Monoclinic Ca4SOF4 from first principles

This crystal was derived from Ca2SF2 (P-3m1; itself a constructed crystal) by replacing 50% of the S by Se in an ordered pattern, then replacing Se by O.

Method
We optimised the atoms and lattice with plane-wave r2SCAN in our DFT code, keeping the symmetry. We then ran the hybrid HSE06 (our DFT code) on the result. For comparison we relaxed it with PBEsol (our DFT code) and the machine-learned potential SevenNet-0.

Computing times, on virtual CPUs of a shared AMD EPYC server
Method | k-points | One run
r2SCAN (our DFT code) | 7×4×7 | 61 s on 1 CPU
PBEsol (our DFT code) | 7×4×7 | 39 s on 1 CPU
MS1 (VASP) | 7×4×7 | not given
r2SCAN+D3(BJ)-ATM (our DFT code) | 7×4×7 | 36 s on 1 CPU
HISS (our DFT code) | 4×3×4 | 66 s on 1 CPU
HSE06 (our DFT code) | 4×3×4 | 57 s on 1 CPU
SevenNet-0 | n/a | under 1 s on 1 CPU
One run is the wall time to compute the 10-atom cell from scratch, at fixed geometry with those k-points, plus any analysis of its bands, orbitals and charges, which differs between methods.

The formation energy's elemental references include the S8 molecule.

Structure
{"space_group": "C2/m (No. 12)", "abc_angstrom": [14.051, 3.799, 6.569], "angles": [90, 117.71, 90], "sites": [["F", "4i", 0.6895, 0, 0.0257], ["F", "4i", 0.1867, 0, 0.516], ["O", "2a", 0, 0, 0], ["S", "2d", 0, 0.5, 0.5], ["Ca", "4i", 0.1196, 0, 0.8116], ["Ca", "4i", 0.6219, 0, 0.2789]]}

Properties
Property | r2SCAN | HSE06 | PBEsol | SevenNet-0
Band gap (eV) | 4.75 | 5.48 | 4.20 | n/a
Formation energy (eV/atom) | −3.577 | n/a | −3.325 | −3.283
Volume per atom (Å³) | 15.52 | n/a | 15.26 | 15.95
Mean static permittivity | 24.7 | n/a | n/a | n/a
Bulk modulus (GPa) | n/a | n/a | 79 | 71
Long-wavelength refractive index | 1.72 | n/a | 1.79 | n/a

In r2SCAN the gap is direct; the valence edge is mainly S p.

Stability
At 0 K, r2SCAN finds no imaginary vibration at the zone centre, though SevenNet-0 finds a vibration that is very soft or unstable.